Relaxed structures: F-43m CuI(110) on P-4m2 AlInAs2(100) [zincblende (110)]

1 cell of CuI(110) on 1 of AlInAs2(100), with [1-10] along [010]; the film is strained by −1.5% and −2.2% in the plane and +1.8% along its normal. The learned potential PET-MAD placed the film on the substrate, for up to three pairs of terminations. DFT then relaxed up to 6 Å on each side of the interface, with the rest of the substrate held and the rest of the film rigid, and the same atoms of each slab alone.

The interface (6 Al, 12 As, 9 Cu, 9 I and 6 In atoms), relaxed in r2SCAN+rVV10:
42
Lattice="4.1398 0 0 0 5.8982 0 0 0 56" pbc="T T F"
As 2.068 4.077 6.782
In 4.138 5.458 7.436
As 0.001 1.599 9.028
Al 2.072 2.947 8.963
As 2.074 4.267 11.085
In 0.004 5.884 11.124
As 0 1.601 13.169
Al 2.07 2.949 13.169
In 0 0 15.239
As 2.07 4.297 15.239
As 0 1.601 17.309
Al 2.07 2.949 17.309
In 0 0 19.379
As 2.07 4.297 19.379
As 0 1.601 21.449
Al 2.07 2.949 21.449
In 0 0 23.518
As 2.07 4.297 23.518
As 4.134 1.586 25.604
Al 2.064 2.94 25.573
As 2.061 4.318 27.624
In 4.131 0.023 27.718
Al 2.057 2.794 29.531
As 4.127 1.532 29.859
Cu 4.121 0.106 31.674
I 2.052 4.366 31.82
Cu 2.048 2.867 33.938
I 4.117 1.339 33.979
I 2.043 4.285 36.102
Cu 4.113 5.813 36.121
I 4.111 1.341 38.26
Cu 2.04 2.869 38.26
I 2.041 4.291 40.414
Cu 4.11 5.818 40.414
I 4.111 1.341 42.568
Cu 2.04 2.869 42.568
I 2.042 4.348 44.676
Cu 4.112 5.876 44.806
I 4.12 1.506 46.836
Cu 2.058 3.201 46.99
Cu 4.084 5.078 47.925
I 2.017 4.37 49.228

The strained slab of F-43m CuI(110) alone (9 Cu and 9 I atoms), relaxed in r2SCAN+rVV10:
18
Lattice="4.1398 0 0 0 5.8982 0 0 0 30.72" pbc="T T F"
I 1.917 4.344 6.544
Cu 3.974 5.103 7.81
Cu 2.087 3.187 8.782
I 4.123 1.494 8.942
Cu 4.096 5.862 10.974
I 2.03 4.341 11.095
I 4.106 1.342 13.208
Cu 2.035 2.87 13.208
I 2.036 4.291 15.362
Cu 4.105 5.819 15.362
I 4.106 1.342 17.517
Cu 2.035 2.87 17.517
I 2.038 4.349 19.624
Cu 4.108 5.877 19.755
I 4.115 1.506 21.785
Cu 2.053 3.201 21.938
Cu 4.079 5.078 22.873
I 2.012 4.371 24.176

The interface (6 Al, 12 As, 9 Cu, 9 I and 6 In atoms), relaxed in r2SCAN+rVV10:
42
Lattice="4.1398 0 0 0 5.8982 0 0 0 56" pbc="T T F"
As 4.136 1.471 6.672
Al 2.066 2.555 7.415
In 0.002 0.035 8.904
As 2.07 4.321 9.082
As 0 1.577 11.069
Al 2.07 2.933 11.124
In 0 0 13.167
As 2.07 4.297 13.167
As 0 1.601 15.237
Al 2.07 2.949 15.237
In 0 0 17.307
As 2.07 4.297 17.307
As 0 1.601 19.377
Al 2.07 2.949 19.377
In 0 0 21.447
As 2.07 4.297 21.447
As 0 1.601 23.517
Al 2.07 2.949 23.517
As 2.064 4.293 25.585
In 4.135 5.894 25.581
As 4.129 1.606 27.656
Al 2.059 2.953 27.668
In 4.126 5.692 29.515
As 2.056 4.185 29.778
Cu 2.047 2.948 31.734
I 4.117 1.358 32.023
I 2.041 4.214 34.051
Cu 4.111 5.732 34.103
I 4.106 1.274 36.236
Cu 2.036 2.805 36.208
I 2.034 4.211 38.37
Cu 4.103 5.739 38.37
I 4.103 1.262 40.525
Cu 2.033 2.79 40.525
I 2.034 4.211 42.679
Cu 4.103 5.739 42.679
I 4.105 1.32 44.786
Cu 2.035 2.848 44.917
I 2.043 4.376 46.947
Cu 4.121 0.172 47.101
Cu 2.007 2.049 48.036
I 4.079 1.342 49.339
